Relaxed structures: Fd-3m NdPt2(110) on Fm-3m CeO2(110)

1 cell of NdPt2(110) on 2 of CeO2(110), with [1-10] along [001]; the film is strained by −0.9% and −0.9% in the plane and +1.2% along its normal. The learned potential PET-MAD placed the film on the substrate, for up to three pairs of terminations. DFT then relaxed up to 6 Å on each side of the interface, with the rest of the substrate held and the rest of the film rigid, and the same atoms of each slab alone.

The interface (20 Ce, 10 Nd, 40 O and 20 Pt atoms), relaxed in r2SCAN+rVV10:
90
Lattice="0 5.4222 0 -7.6681 0 0 0 0 46.08" pbc="T T F"
O -3.834 1.415 6.673
O 0 1.415 6.673
O -3.843 3.987 6.677
O -0.008 3.987 6.677
Ce -5.75 2.706 6.802
Ce -1.916 2.706 6.802
Ce -3.833 5.419 8.437
Ce 0.001 5.419 8.437
O -5.748 1.36 8.548
O -1.915 1.36 8.548
O -5.751 4.057 8.549
O -1.917 4.057 8.549
O -3.833 1.354 10.465
O 0.001 1.354 10.465
Ce -5.751 2.711 10.509
Ce -1.917 2.711 10.509
O -3.835 4.06 10.463
O -0.001 4.06 10.463
Ce -3.834 0 12.373
Ce 0 0 12.373
O -5.751 1.355 12.373
O -1.917 1.355 12.373
O -5.751 4.067 12.373
O -1.917 4.067 12.373
O -3.834 1.355 14.29
O 0 1.355 14.29
Ce -5.751 2.711 14.29
Ce -1.917 2.711 14.29
O -3.834 4.067 14.29
O 0 4.067 14.29
Ce -3.834 0 16.207
Ce 0 0 16.207
O -5.751 1.355 16.207
O -1.917 1.355 16.207
O -5.751 4.067 16.207
O -1.917 4.067 16.207
O -3.834 1.355 18.124
O 0 1.355 18.124
Ce -5.751 2.711 18.124
Ce -1.917 2.711 18.124
O -3.834 4.067 18.124
O 0 4.067 18.124
Ce -7.656 0 20.035
Ce -3.849 0.002 20.006
O -1.893 1.335 20.073
O -5.769 1.36 20.099
O -1.896 4.032 20.063
O -5.779 4.071 20.161
Ce -1.892 2.673 21.835
O -3.804 1.38 21.99
Ce -5.772 2.728 22.005
O -0.002 1.372 22.133
O -3.721 4.056 22.058
O -0.186 4.102 22.249
Ce -3.877 5.421 23.752
Ce -7.518 0.102 24
O -5.746 4.113 23.951
O -5.654 1.405 24.066
O -1.932 0.83 24.513
O -3.363 4.084 25.481
Nd -5.186 2.846 25.818
Nd -2.428 0.143 26.872
Pt -7.246 4.479 27.064
Pt -7.426 1.703 27.2
Pt -5.262 0.469 28.264
Pt -1.393 3.229 28.516
Nd -6.016 3.161 29.518
Pt -3.331 1.807 29.718
Nd -0.493 0.461 29.802
Pt -3.372 4.542 29.754
Pt -5.284 0.491 31.107
Pt -1.527 3.192 31.194
Nd -2.423 0.492 32.475
Pt -7.226 1.85 32.472
Nd -4.365 3.206 32.474
Pt -7.23 4.561 32.472
Pt -5.312 0.493 33.856
Pt -1.476 3.202 33.858
Pt -3.393 1.847 35.224
Pt -3.396 4.558 35.224
Nd -0.632 0.493 35.362
Nd -6.167 3.204 35.361
Pt -5.276 0.492 36.591
Pt -1.518 3.201 36.598
Pt -7.229 1.852 37.941
Pt -7.229 4.563 37.938
Nd -4.615 3.215 38.846
Nd -2.175 0.502 38.858
Pt -5.125 0.502 39.225
Pt -1.664 3.212 39.233

The strained slab of Fd-3m NdPt2(110) alone (10 Nd and 20 Pt atoms), relaxed in r2SCAN+rVV10:
30
Lattice="0 5.4222 0 -7.6681 0 0 0 0 25.6" pbc="T T F"
Nd -2.271 0.427 6.818
Nd -4.554 3.138 6.816
Pt -7.247 1.782 7.199
Pt -7.246 4.494 7.199
Pt -5.091 0.427 7.957
Pt -1.734 3.139 7.955
Pt -3.41 1.781 9.56
Pt -3.412 4.492 9.56
Nd -0.574 0.427 9.668
Nd -6.249 3.138 9.667
Pt -5.317 0.427 10.947
Pt -1.506 3.138 10.947
Nd -2.44 0.427 12.318
Pt -7.243 1.785 12.315
Nd -4.381 3.141 12.317
Pt -7.247 4.496 12.315
Pt -5.328 0.428 13.699
Pt -1.492 3.137 13.701
Pt -3.409 1.782 15.067
Pt -3.413 4.493 15.067
Nd -0.648 0.428 15.205
Nd -6.184 3.139 15.204
Pt -5.292 0.427 16.434
Pt -1.534 3.136 16.441
Pt -7.246 1.787 17.784
Pt -7.245 4.498 17.781
Nd -2.191 0.437 18.7
Nd -4.632 3.15 18.689
Pt -5.141 0.438 19.068
Pt -1.681 3.147 19.076

The interface (20 Ce, 10 Nd, 40 O and 20 Pt atoms), relaxed in r2SCAN+rVV10:
90
Lattice="0 5.4222 0 -7.6681 0 0 0 0 46.08" pbc="T T F"
O -3.834 1.415 6.704
O 0 1.415 6.704
O -3.843 3.987 6.708
O -0.008 3.987 6.708
Ce -5.75 2.706 6.832
Ce -1.916 2.706 6.832
Ce -3.833 5.419 8.468
Ce 0.001 5.419 8.468
O -5.748 1.36 8.579
O -1.915 1.36 8.579
O -5.751 4.057 8.579
O -1.917 4.057 8.579
O -3.833 1.354 10.495
O 0.001 1.354 10.495
Ce -5.751 2.711 10.54
Ce -1.917 2.711 10.54
O -3.835 4.06 10.494
O -0.001 4.06 10.494
Ce -3.834 0 12.404
Ce 0 0 12.404
O -5.751 1.355 12.404
O -1.917 1.355 12.404
O -5.751 4.067 12.404
O -1.917 4.067 12.404
O -3.834 1.355 14.321
O 0 1.355 14.321
Ce -5.751 2.711 14.321
Ce -1.917 2.711 14.321
O -3.834 4.067 14.321
O 0 4.067 14.321
Ce -3.834 0 16.238
Ce 0 0 16.238
O -5.751 1.355 16.238
O -1.917 1.355 16.238
O -5.751 4.067 16.238
O -1.917 4.067 16.238
O -3.834 1.355 18.155
O 0 1.355 18.155
Ce -5.751 2.711 18.155
Ce -1.917 2.711 18.155
O -3.834 4.067 18.155
O 0 4.067 18.155
Ce -7.659 0.007 20.029
O -1.947 1.374 20.091
O -5.745 4.066 20.079
O -1.929 4.082 20.105
Ce -3.847 5.42 20.065
O -5.723 1.362 20.163
Ce -1.943 2.766 21.947
O -0.07 1.365 22.04
Ce -5.726 2.724 22.038
O -7.635 4.067 21.968
O -3.886 4.103 22.043
O -3.754 1.365 22.234
Ce -0.033 5.405 23.728
O -1.937 4.004 23.834
O -5.766 4.128 24.029
Ce -3.823 5.417 23.99
O -5.864 1.399 24.12
O -1.736 1.074 24.633
Nd -6.225 2.861 25.841
Pt -1.701 3.497 25.88
Nd -1.237 0.684 26.973
Pt -4.081 4.752 27.094
Pt -3.897 2.01 27.199
Pt -6.052 0.734 28.306
Pt -2.078 3.493 28.465
Nd -5.24 3.445 29.511
Nd -3.154 0.738 29.848
Pt -0.265 2.1 29.819
Pt -0.248 4.83 29.854
Pt -5.978 0.773 31.154
Pt -2.193 3.468 31.159
Nd -1.196 0.771 32.519
Pt -4.061 2.126 32.517
Nd -6.923 3.479 32.52
Pt -4.057 4.837 32.517
Pt -2.106 3.479 33.869
Pt -5.97 0.766 33.955
Nd -3.089 0.765 35.278
Pt -0.233 2.115 35.356
Nd -5.191 3.477 35.359
Pt -0.226 4.838 35.362
Pt -2.19 3.476 36.592
Pt -6.356 0.773 37.154
Pt -4.138 2.111 37.877
Pt -4.136 4.856 37.874
Nd -1.417 0.777 38.415
Nd -6.654 3.485 38.611
Pt -1.849 3.489 39.209

The strained slab of Fd-3m NdPt2(110) alone (10 Nd and 20 Pt atoms), relaxed in r2SCAN+rVV10:
30
Lattice="0 5.4222 0 -7.6681 0 0 0 0 26.88" pbc="T T F"
Pt -1.941 3.538 6.839
Nd -1.463 0.828 7.806
Nd -6.904 3.539 7.857
Pt -4.177 2.173 8.18
Pt -4.173 4.904 8.182
Pt -6.312 0.826 9.003
Pt -2.242 3.534 9.438
Pt -0.28 2.172 10.681
Nd -5.127 3.533 10.741
Pt -0.277 4.892 10.68
Nd -3.142 0.822 10.751
Pt -6.007 0.822 12.031
Pt -2.149 3.533 12.114
Nd -1.237 0.823 13.445
Pt -4.103 2.179 13.443
Nd -6.964 3.532 13.446
Pt -4.099 4.89 13.442
Pt -2.147 3.531 14.794
Pt -6.012 0.819 14.881
Nd -3.131 0.818 16.204
Pt -0.275 2.167 16.282
Nd -5.232 3.529 16.285
Pt -0.267 4.89 16.288
Pt -2.231 3.529 17.517
Pt -6.397 0.826 18.08
Pt -4.179 2.163 18.803
Pt -4.178 4.909 18.8
Nd -1.459 0.83 19.341
Nd -6.695 3.537 19.537
Pt -1.891 3.541 20.135

The interface (20 Ce, 10 Nd, 40 O and 20 Pt atoms), relaxed in r2SCAN+rVV10:
90
Lattice="0 5.4222 0 -7.6681 0 0 0 0 46.08" pbc="T T F"
O -3.834 1.415 7.102
O 0 1.415 7.102
O -3.843 3.987 7.106
O -0.008 3.987 7.106
Ce -5.75 2.706 7.231
Ce -1.916 2.706 7.231
Ce -3.833 5.419 8.866
Ce 0.001 5.419 8.866
O -5.748 1.36 8.977
O -1.915 1.36 8.977
O -5.751 4.057 8.978
O -1.917 4.057 8.978
O -3.833 1.354 10.894
O 0.001 1.354 10.894
Ce -5.751 2.711 10.938
Ce -1.917 2.711 10.938
O -3.835 4.06 10.893
O -0.001 4.06 10.893
Ce -3.834 0 12.802
Ce 0 0 12.802
O -5.751 1.355 12.802
O -1.917 1.355 12.802
O -5.751 4.067 12.802
O -1.917 4.067 12.802
O -3.834 1.355 14.719
O 0 1.355 14.719
Ce -5.751 2.711 14.719
Ce -1.917 2.711 14.719
O -3.834 4.067 14.719
O 0 4.067 14.719
Ce -3.834 0 16.636
Ce 0 0 16.636
O -5.751 1.355 16.636
O -1.917 1.355 16.636
O -5.751 4.067 16.636
O -1.917 4.067 16.636
O -3.834 1.355 18.553
O 0 1.355 18.553
Ce -5.751 2.711 18.553
Ce -1.917 2.711 18.553
O -3.834 4.067 18.553
O 0 4.067 18.553
Ce 0.001 0 20.418
Ce -3.835 0 20.454
O -5.739 1.358 20.469
O -1.938 1.36 20.529
O -5.731 4.063 20.531
O -1.929 4.065 20.469
O -7.619 1.367 22.373
Ce -5.735 2.718 22.416
Ce -1.934 2.704 22.411
O -0.051 4.055 22.376
O -3.919 1.344 22.483
O -3.748 4.079 22.485
Ce -0.002 0.002 24.092
Ce -3.833 0.002 24.294
O -1.926 1.341 24.261
O -5.742 4.093 24.261
O -5.838 1.304 24.679
O -1.833 4.133 24.692
Pt -1.778 1.342 26.342
Pt -5.893 4.102 26.342
Nd -6.427 1.42 26.971
Nd -1.24 4.026 26.988
Pt -3.837 0.012 27.703
Pt -3.837 2.723 27.743
Pt -5.852 4.104 28.949
Pt -1.825 1.341 28.95
Nd -4.876 1.375 30.243
Nd -2.804 4.07 30.246
Pt -0.004 2.722 30.339
Pt -0.005 0.011 30.36
Pt -1.92 1.366 31.675
Pt -5.756 4.079 31.673
Pt -3.84 0.014 33.058
Nd -6.702 1.367 33.061
Pt -3.836 2.725 33.058
Nd -0.975 4.081 33.06
Pt -1.903 1.367 34.468
Pt -5.773 4.078 34.468
Nd -4.89 1.367 35.798
Nd -2.795 4.078 35.8
Pt -0.009 0.009 35.919
Pt 0 2.721 35.919
Pt -1.623 1.369 37.612
Pt -6.078 4.083 37.639
Pt -3.845 0.013 38.286
Pt -3.848 2.725 38.285
Nd -6.506 1.373 38.852
Nd -1.204 4.081 38.86

The strained slab of Fd-3m NdPt2(110) alone (10 Nd and 20 Pt atoms), relaxed in r2SCAN+rVV10:
30
Lattice="0 5.4222 0 -7.6681 0 0 0 0 26.88" pbc="T T F"
Nd -6.218 1.37 7.078
Pt -5.726 4.079 7.423
Pt -1.4 1.369 7.579
Nd -0.761 4.08 8.591
Pt -3.737 0.016 8.7
Pt -3.736 2.718 8.699
Pt -1.923 1.366 10.143
Pt -5.694 4.075 10.072
Nd -4.969 1.365 11.148
Nd -2.882 4.076 11.42
Pt -0.019 2.73 11.47
Pt -0.018 5.421 11.469
Pt -1.919 1.362 12.794
Pt -5.755 4.075 12.793
Pt -3.839 0.01 14.178
Nd -6.701 1.363 14.181
Pt -3.835 2.721 14.178
Nd -0.974 4.077 14.18
Pt -1.901 1.363 15.588
Pt -5.771 4.074 15.588
Nd -4.889 1.363 16.918
Nd -2.794 4.074 16.92
Pt -0.008 0.005 17.039
Pt -7.667 2.717 17.039
Pt -1.622 1.365 18.732
Pt -6.077 4.079 18.758
Pt -3.843 0.009 19.406
Pt -3.847 2.721 19.405
Nd -6.504 1.369 19.971
Nd -1.202 4.077 19.98
